Relaxed crystal structures

Sr7Mn4O13 (P21/c), relaxed in r2SCAN:
{"group": "P2_1/c", "cell": {"a": 6.847, "b": 9.761, "c": 10.049, "beta": 94.04}, "sites": [["Sr", "2a", 0, 0, 0], ["Sr", "4e", 0.1624, 0.1414, 0.3017], ["Sr", "4e", 0.3347, 0.0102, 0.6623], ["Sr", "4e", 0.495, 0.1789, 0.0365], ["Mn", "4e", 0.0753, 0.6649, 0.9243], ["Mn", "4e", 0.2677, 0.6765, 0.721], ["O", "2c", 0, 0, 0.5], ["O", "4e", 0.0037, 0.6065, 0.7297], ["O", "4e", 0.1602, 0.2459, 0.5439], ["O", "4e", 0.1726, 0.6732, 0.334], ["O", "4e", 0.3383, 0.5899, 0.9146], ["O", "4e", 0.344, 0.5278, 0.6234], ["O", "4e", 0.4978, 0.23, 0.2981]]}

Sr7Mn4O15 (P21/c), relaxed in r2SCAN:
{"group": "P2_1/c", "cell": {"a": 6.817, "b": 9.615, "c": 10.346, "beta": 91.84}, "sites": [["Sr", "2a", 0, 0, 0], ["Sr", "4e", 0.1497, 0.1497, 0.3027], ["Sr", "4e", 0.3225, 0.002, 0.6671], ["Sr", "4e", 0.5029, 0.1859, 0.0346], ["Mn", "4e", 0.0748, 0.666, 0.9259], ["Mn", "4e", 0.2778, 0.6692, 0.7216], ["O", "2c", 0, 0, 0.5], ["O", "4e", 0.0066, 0.6004, 0.7538], ["O", "4e", 0.1637, 0.2443, 0.5484], ["O", "4e", 0.1774, 0.6753, 0.3376], ["O", "4e", 0.3368, 0.5818, 0.8849], ["O", "4e", 0.3397, 0.5184, 0.6245], ["O", "4e", 0.4778, 0.2521, 0.2878], ["O", "4e", 0.1813, 0.7261, 0.0828]]}

Sr4Cr3O9 (P3), relaxed in r2SCAN:
{"group": "P3", "cell": {"a": 9.65, "c": 7.716}, "sites": [["Sr", "3d", 0.0044, 0.3463, 0], ["Sr", "3d", 0.0024, 0.646, 0.7383], ["Sr", "3d", 0.0259, 0.6933, 0.2471], ["Sr", "3d", 0.333, 0.0272, 0.4924], ["Cr", "1a", 0, 0, 0.0556], ["Cr", "1a", 0, 0, 0.3803], ["Cr", "1a", 0, 0, 0.7217], ["Cr", "1b", "1/3", "2/3", 0.1493], ["Cr", "1b", "1/3", "2/3", 0.4906], ["Cr", "1b", "1/3", "2/3", 0.8295], ["Cr", "1c", "2/3", "1/3", 0.2535], ["Cr", "1c", "2/3", "1/3", 0.5944], ["Cr", "1c", "2/3", "1/3", 0.917], ["O", "3d", 0.0013, 0.8437, 0.5369], ["O", "3d", 0.111, 0.1727, 0.8959], ["O", "3d", 0.1681, 0.0193, 0.2228], ["O", "3d", 0.1727, 0.6603, 0.9902], ["O", "3d", 0.1701, 0.5193, 0.3049], ["O", "3d", 0.1929, 0.5032, 0.6698], ["O", "3d", 0.5028, 0.1775, 0.7547], ["O", "3d", 0.5015, 0.305, 0.0748], ["O", "3d", 0.525, 0.3588, 0.4381]]}
